Relaxed surfaces of Sb8Ni8Mg18ZnGaTe12 (Pm)

Miller indices refer to the conventional cell with roughly a = 7.3 Å, b = 4.2 Å, c = 34.6 Å, beta = 94.1°. A slab's termination, or an adsorbate's site, needn't be the most stable one. Unless it was free, the lattice is the bulk crystal's, which may come from another functional.

A (001) slab (2 Ga, 36 Mg, 16 Ni, 16 Sb, 24 Te and 2 Zn atoms), relaxed in RPBE with the first 80 atoms held:
96
Lattice="7.4565 0 0 0 8.6062 0 0 0 49.5018" pbc="T T F"
Sb 3.765 2.152 10.807
Sb 3.765 6.455 10.807
Sb 7.405 0 10.855
Sb 7.405 4.303 10.855
Mg 2.485 0 12.541
Mg 2.485 4.303 12.541
Mg 6.219 2.152 12.604
Mg 6.219 6.455 12.604
Ni 3.728 2.152 13.435
Ni 3.728 6.455 13.435
Ni 0.011 0 13.465
Ni 0.011 4.303 13.465
Sb 4.968 0 14.389
Sb 1.251 2.152 14.392
Sb 4.968 4.303 14.389
Sb 1.251 6.455 14.392
Mg 0.002 0 16.137
Mg 3.729 2.152 16.131
Mg 0.002 4.303 16.137
Mg 3.729 6.455 16.131
Ni 4.971 0 17.065
Ni 1.247 2.152 17.074
Ni 4.971 4.303 17.065
Ni 1.247 6.455 17.074
Sb 2.484 0 17.957
Sb 6.21 2.152 17.955
Sb 2.484 4.303 17.957
Sb 6.21 6.455 17.955
Mg 4.962 0 19.734
Mg 1.235 2.152 19.738
Mg 4.962 4.303 19.734
Mg 1.235 6.455 19.738
Ni 2.477 0 20.741
Ni 6.205 2.152 20.734
Ni 2.477 4.303 20.741
Ni 6.205 6.455 20.734
Sb 7.447 0 21.494
Sb 3.719 2.152 21.492
Sb 7.447 4.303 21.494
Sb 3.719 6.455 21.492
Mg 2.474 0 23.422
Mg 6.201 2.152 23.419
Mg 2.474 4.303 23.422
Mg 6.201 6.455 23.419
Te 4.958 0 25.093
Te 1.229 2.152 25.093
Te 4.958 4.303 25.093
Te 1.229 6.455 25.093
Mg 2.473 0 26.852
Mg 6.201 2.152 26.852
Mg 2.473 4.303 26.852
Mg 6.201 6.455 26.852
Te 7.445 0 28.558
Te 3.716 2.152 28.559
Te 7.445 4.303 28.558
Te 3.716 6.455 28.559
Mg 2.474 0 30.314
Mg 6.202 2.152 30.314
Mg 2.474 4.303 30.314
Mg 6.202 6.455 30.314
Te 4.96 0 32.022
Te 1.231 2.152 32.022
Te 4.96 4.303 32.022
Te 1.231 6.455 32.022
Mg 2.475 0 33.776
Mg 6.202 2.152 33.777
Mg 2.475 4.303 33.776
Mg 6.202 6.455 33.777
Te 7.447 0 35.486
Te 3.718 2.152 35.483
Te 7.447 4.303 35.486
Te 3.718 6.455 35.483
Mg 2.475 0 37.239
Mg 6.202 2.152 37.239
Mg 2.475 4.303 37.239
Mg 6.202 6.455 37.239
Te 4.957 0 38.942
Te 4.957 4.303 38.942
Te 1.23 2.152 38.95
Te 1.23 6.455 38.95
Te 2.605 8.298 7.323
Te 6.351 6.094 7.386
Ga 1.556 5.897 8.311
Zn 4.898 8.352 8.867
Zn 5.003 4.323 9.08
Ga 1.226 2.165 9.154
Ni 2.489 4.258 9.829
Ni 2.438 0.069 9.852
Ni 6.246 6.496 9.925
Ni 6.235 2.114 9.955
Mg 2.556 0.132 40.409
Mg 6.283 6.32 40.408
Mg 4.885 3.164 41.508
Mg 1.158 3.287 41.516
Te 2.986 1.6 42.791
Te 6.708 4.852 42.789

A (001) slab (2 Ga, 36 Mg, 16 Ni, 16 Sb, 24 Te and 2 Zn atoms), relaxed in RPBE with the first 86 atoms held:
96
Lattice="7.4565 0 0 0 8.6062 0 0 0 49.5018" pbc="T T F"
Te 6.351 6.094 6.136
Te 2.605 8.298 6.073
Ga 1.556 5.897 7.061
Zn 4.898 8.352 7.617
Zn 5.003 4.323 7.83
Ga 1.226 2.165 7.904
Ni 2.438 0.069 8.602
Ni 2.489 4.258 8.579
Ni 6.235 2.114 8.705
Ni 6.246 6.496 8.675
Sb 7.405 0 9.605
Sb 3.765 2.152 9.557
Sb 7.405 4.303 9.605
Sb 3.765 6.455 9.557
Mg 2.485 0 11.291
Mg 2.485 4.303 11.291
Mg 6.219 2.152 11.354
Mg 6.219 6.455 11.354
Ni 0.011 0 12.215
Ni 3.728 2.152 12.185
Ni 0.011 4.303 12.215
Ni 3.728 6.455 12.185
Sb 4.968 0 13.139
Sb 1.251 2.152 13.142
Sb 4.968 4.303 13.139
Sb 1.251 6.455 13.142
Mg 0.002 0 14.887
Mg 3.729 2.152 14.881
Mg 0.002 4.303 14.887
Mg 3.729 6.455 14.881
Ni 4.971 0 15.815
Ni 1.247 2.152 15.824
Ni 4.971 4.303 15.815
Ni 1.247 6.455 15.824
Sb 2.484 0 16.707
Sb 6.21 2.152 16.705
Sb 2.484 4.303 16.707
Sb 6.21 6.455 16.705
Mg 4.962 0 18.484
Mg 1.235 2.152 18.488
Mg 4.962 4.303 18.484
Mg 1.235 6.455 18.488
Ni 2.477 0 19.491
Ni 6.205 2.152 19.484
Ni 2.477 4.303 19.491
Ni 6.205 6.455 19.484
Sb 7.447 0 20.244
Sb 3.719 2.152 20.242
Sb 7.447 4.303 20.244
Sb 3.719 6.455 20.242
Mg 2.474 0 22.172
Mg 6.201 2.152 22.169
Mg 2.474 4.303 22.172
Mg 6.201 6.455 22.169
Te 4.958 0 23.843
Te 1.229 2.152 23.843
Te 4.958 4.303 23.843
Te 1.229 6.455 23.843
Mg 2.473 0 25.602
Mg 6.201 2.152 25.602
Mg 2.473 4.303 25.602
Mg 6.201 6.455 25.602
Te 7.445 0 27.308
Te 3.716 2.152 27.309
Te 7.445 4.303 27.308
Te 3.716 6.455 27.309
Mg 2.474 0 29.064
Mg 6.202 2.152 29.064
Mg 2.474 4.303 29.064
Mg 6.202 6.455 29.064
Te 4.96 0 30.772
Te 1.231 2.152 30.772
Te 4.96 4.303 30.772
Te 1.231 6.455 30.772
Mg 2.475 0 32.526
Mg 6.202 2.152 32.527
Mg 2.475 4.303 32.526
Mg 6.202 6.455 32.527
Te 7.447 0 34.236
Te 3.718 2.152 34.233
Te 7.447 4.303 34.236
Te 3.718 6.455 34.233
Mg 2.475 0 35.989
Mg 6.202 2.152 35.989
Mg 2.475 4.303 35.989
Mg 6.202 6.455 35.989
Te 1.159 2.217 37.559
Te 4.887 4.238 37.56
Te 1.315 6.486 37.908
Te 5.041 8.575 37.904
Mg 2.501 0.231 39.171
Mg 6.229 6.228 39.17
Mg 4.917 2.985 40.102
Mg 1.19 3.482 40.097
Te 2.877 1.74 41.485
Te 6.607 4.724 41.486

A (001) slab with H added as an adsorbate (2 Ga, 1 H, 36 Mg, 16 Ni, 16 Sb, 24 Te and 2 Zn atoms), relaxed in RPBE with the first 86 atoms held:
97
Lattice="7.4565 0 0 0 8.6062 0 0 0 49.5018" pbc="T T F"
Te 2.986 1.6 5.461
Te 6.708 4.852 5.462
Mg 4.885 3.164 6.744
Mg 1.158 3.287 6.735
Mg 2.556 0.132 7.843
Mg 6.283 6.32 7.844
Te 4.957 0 9.31
Te 1.23 2.152 9.302
Te 4.957 4.303 9.31
Te 1.23 6.455 9.302
Mg 2.475 0 11.013
Mg 6.202 2.152 11.012
Mg 2.475 4.303 11.013
Mg 6.202 6.455 11.012
Te 7.447 0 12.765
Te 3.718 2.152 12.769
Te 7.447 4.303 12.765
Te 3.718 6.455 12.769
Mg 2.475 0 14.475
Mg 6.202 2.152 14.475
Mg 2.475 4.303 14.475
Mg 6.202 6.455 14.475
Te 4.96 0 16.23
Te 1.231 2.152 16.229
Te 4.96 4.303 16.23
Te 1.231 6.455 16.229
Mg 2.474 0 17.938
Mg 6.202 2.152 17.938
Mg 2.474 4.303 17.938
Mg 6.202 6.455 17.938
Te 7.445 0 19.694
Te 3.716 2.152 19.693
Te 7.445 4.303 19.694
Te 3.716 6.455 19.693
Mg 2.473 0 21.4
Mg 6.201 2.152 21.4
Mg 2.473 4.303 21.4
Mg 6.201 6.455 21.4
Te 4.958 0 23.159
Te 1.229 2.152 23.159
Te 4.958 4.303 23.159
Te 1.229 6.455 23.159
Mg 2.474 0 24.83
Mg 6.201 2.152 24.833
Mg 2.474 4.303 24.83
Mg 6.201 6.455 24.833
Sb 7.447 0 26.757
Sb 3.719 2.152 26.76
Sb 7.447 4.303 26.757
Sb 3.719 6.455 26.76
Ni 2.477 0 27.511
Ni 6.205 2.152 27.518
Ni 2.477 4.303 27.511
Ni 6.205 6.455 27.518
Mg 4.962 0 28.518
Mg 1.235 2.152 28.514
Mg 4.962 4.303 28.518
Mg 1.235 6.455 28.514
Sb 2.484 0 30.294
Sb 6.21 2.152 30.297
Sb 2.484 4.303 30.294
Sb 6.21 6.455 30.297
Ni 4.971 0 31.187
Ni 1.247 2.152 31.177
Ni 4.971 4.303 31.187
Ni 1.247 6.455 31.177
Mg 0.002 0 32.115
Mg 3.729 2.152 32.121
Mg 0.002 4.303 32.115
Mg 3.729 6.455 32.121
Sb 4.968 0 33.862
Sb 1.251 2.152 33.86
Sb 4.968 4.303 33.862
Sb 1.251 6.455 33.86
Ni 0.011 0 34.787
Ni 3.728 2.152 34.816
Ni 0.011 4.303 34.787
Ni 3.728 6.455 34.816
Mg 6.219 2.152 35.648
Mg 6.219 6.455 35.648
Mg 2.485 0 35.71
Mg 2.485 4.303 35.71
Sb 7.405 0 37.397
Sb 3.765 2.152 37.445
Sb 7.405 4.303 37.397
Sb 3.765 6.455 37.445
Ni 6.207 6.454 38.342
Ni 2.452 0.087 38.409
Ni 2.512 4.26 38.423
Ni 6.239 2.066 38.489
Ga 1.234 2.172 39.11
Zn 5.12 4.224 39.342
Zn 4.993 8.475 39.429
H 5.792 2.578 39.915
Ga 1.579 5.891 39.951
Te 6.383 6.194 40.882
Te 2.632 8.29 40.917
